Relaxed structures: P42/nmc HfO2(100) on R-3 MgTiO3(10-14)

2 cells of HfO2(100) on 1 of MgTiO3(10-14), with [001] along [1-210]; the film is strained by +4.1% and −2.1% in the plane and −1.7% along its normal. The learned potential PET-MAD placed the film on the substrate, for up to three pairs of terminations. DFT then relaxed up to 6 Å on each side of the interface, with the rest of the substrate held and the rest of the film rigid, and the same atoms of each slab alone.

The interface (22 Hf, 14 Mg, 86 O and 14 Ti atoms), relaxed in r2SCAN+rVV10:
136
Lattice="5.0446 0 0 0 7.4233 0 0 0 51.2" pbc="T T F"
O 1.511 0.132 6.796
O 4.233 1.174 7.445
O 0.624 4.9 7.47
Ti 0.158 6.671 7.772
Mg 0.089 2.909 7.914
Ti 2.603 0.723 8.093
Mg 2.415 4.56 8.357
O 3.389 6.304 8.41
O 1.931 2.525 8.468
O 1.003 7.198 9.294
O 4.057 3.638 9.438
O 3.237 0.958 10.17
O 1.683 4.57 10.24
Ti 2.542 2.631 10.48
Mg 2.542 6.423 10.486
Mg 0.012 0.454 10.931
Ti 0.001 4.191 10.934
O 0.852 2.289 11.197
O 4.348 5.884 11.257
O 3.515 3.225 11.969
O 1.538 7.025 12.151
O 4.203 0.549 12.899
O 0.697 4.377 12.886
Mg 0 2.377 13.201
Ti 0 6.082 13.21
Ti 2.522 0.181 13.631
Mg 2.522 3.886 13.64
O 3.364 5.715 13.942
O 1.826 1.886 13.955
O 0.984 6.661 14.69
O 4.061 3.03 14.859
O 3.219 0.382 15.594
O 1.681 3.977 15.607
Ti 2.522 2.087 15.918
Mg 2.522 5.805 15.909
Ti 0 3.61 16.339
Mg 0 7.314 16.348
O 0.842 1.719 16.65
O 4.348 5.314 16.663
O 3.506 2.666 17.398
O 1.538 6.458 17.567
O 0.697 3.81 18.302
O 4.203 7.405 18.315
Mg 0 1.81 18.618
Ti 0 5.515 18.626
Ti 2.522 7.038 19.047
Mg 2.522 3.319 19.056
O 1.826 1.319 19.371
O 3.364 5.147 19.358
O 0.985 6.096 20.093
O 4.057 2.445 20.308
O 1.684 3.402 21.037
O 3.232 7.246 21.008
Mg 2.524 5.241 21.313
Ti 2.543 1.507 21.368
Ti 0.039 2.988 21.764
Mg 0.019 6.768 21.763
O 4.352 4.726 22.042
O 0.841 1.161 22.054
O 3.468 2.067 22.894
O 1.549 5.936 22.926
O 0.639 3.193 23.724
O 4.163 6.839 23.759
Ti 4.913 4.907 23.933
Mg 4.971 1.262 24.19
Mg 2.437 2.739 24.545
Ti 2.478 6.451 24.453
O 1.766 0.736 24.81
O 3.322 4.562 24.773
O 0.96 5.402 25.27
O 4.799 1.766 26.282
O 2.382 2.752 26.625
O 2.888 6.613 26.566
Hf 1.436 0.787 26.948
Hf 1.817 4.744 26.968
O 0.592 6.348 27.562
Hf 4.037 2.653 28.149
O 0.679 3.864 28.332
O 3.264 4.649 28.363
Hf 3.904 6.627 28.536
O 2.756 0.948 28.587
O 0.208 1.039 28.682
O 4.464 2.943 30.222
O 2.346 6.311 30.224
Hf 1.154 4.355 30.346
O 4.889 6.321 30.296
Hf 1.303 0.664 30.379
O 1.977 2.579 30.575
O 0.129 0.77 32.051
O 2.68 0.773 32.053
Hf 3.67 2.628 32.051
O 0.129 4.482 32.051
O 2.68 4.484 32.053
Hf 3.67 6.34 32.051
Hf 1.186 0.77 33.803
O 2.177 2.624 33.804
O 4.729 2.616 33.803
Hf 1.186 4.481 33.803
O 2.177 6.335 33.804
O 4.729 6.328 33.803
O 0.129 0.77 35.554
O 2.68 0.773 35.557
Hf 3.67 2.628 35.555
O 0.129 4.482 35.554
O 2.68 4.484 35.557
Hf 3.67 6.34 35.555
Hf 1.186 0.77 37.307
O 2.177 2.624 37.308
O 4.729 2.616 37.307
Hf 1.186 4.481 37.307
O 2.177 6.335 37.308
O 4.729 6.328 37.307
O 0.129 0.77 39.058
O 2.68 0.773 39.061
Hf 3.67 2.628 39.059
O 0.129 4.482 39.058
O 2.68 4.484 39.061
Hf 3.67 6.34 39.059
Hf 1.228 0.793 40.726
O 2.131 2.638 40.715
Hf 1.228 4.504 40.726
O 2.131 6.35 40.715
O 4.684 2.603 40.855
O 4.684 6.315 40.855
O 0.243 0.757 42.588
O 2.813 0.777 42.598
O 0.243 4.468 42.588
O 2.813 4.488 42.598
Hf 3.962 2.626 42.822
Hf 3.962 6.338 42.822
Hf 1.483 0.78 44.124
Hf 1.483 4.491 44.124
O 0.185 2.607 44.376
O 2.567 2.633 44.4
O 0.185 6.318 44.376
O 2.567 6.345 44.4

The strained slab of P42/nmc HfO2(100) alone (22 Hf and 44 O atoms), relaxed in r2SCAN+rVV10:
66
Lattice="5.0446 0 0 0 7.4233 0 0 0 32" pbc="T T F"
O 4.879 3.082 7.147
O 2.557 6.301 7.148
O 0.145 6.295 7.238
O 2.29 2.49 7.279
Hf 1.506 0.596 7.454
Hf 1.287 4.468 7.473
Hf 3.83 2.633 8.787
Hf 3.887 6.273 8.794
O 0.188 0.881 8.889
O 2.754 0.658 9.026
O 2.727 4.461 8.976
O 0.176 4.564 9.117
O 4.719 2.64 10.725
O 4.62 6.541 10.707
Hf 1.179 0.7 10.804
O 2.191 2.571 10.787
Hf 1.255 4.363 10.852
O 2.077 6.277 10.876
O 0.125 0.764 12.511
O 2.676 0.767 12.513
Hf 3.667 2.622 12.511
O 0.125 4.476 12.511
O 2.676 4.478 12.513
Hf 3.667 6.334 12.511
Hf 1.183 0.764 14.263
O 2.174 2.618 14.264
O 4.725 2.611 14.263
Hf 1.183 4.476 14.263
O 2.174 6.329 14.264
O 4.725 6.322 14.263
O 0.125 0.764 16.015
O 2.676 0.767 16.017
Hf 3.667 2.622 16.015
O 0.125 4.476 16.015
O 2.676 4.478 16.017
Hf 3.667 6.334 16.015
Hf 1.183 0.764 17.767
O 2.174 2.618 17.768
O 4.725 2.611 17.767
Hf 1.183 4.476 17.767
O 2.174 6.329 17.768
O 4.725 6.322 17.767
O 0.125 0.764 19.518
O 2.676 0.767 19.521
Hf 3.667 2.622 19.519
O 0.125 4.476 19.518
O 2.676 4.478 19.521
Hf 3.667 6.334 19.519
Hf 1.225 0.787 21.186
O 2.128 2.633 21.175
Hf 1.225 4.499 21.186
O 2.128 6.344 21.175
O 4.68 2.597 21.315
O 4.68 6.309 21.315
O 0.24 0.751 23.048
O 0.24 4.463 23.048
O 2.81 0.771 23.058
O 2.81 4.483 23.058
Hf 3.959 2.62 23.282
Hf 3.959 6.332 23.282
Hf 1.48 0.774 24.584
Hf 1.48 4.486 24.584
O 0.182 2.601 24.836
O 0.182 6.313 24.836
O 2.564 2.627 24.86
O 2.564 6.339 24.86
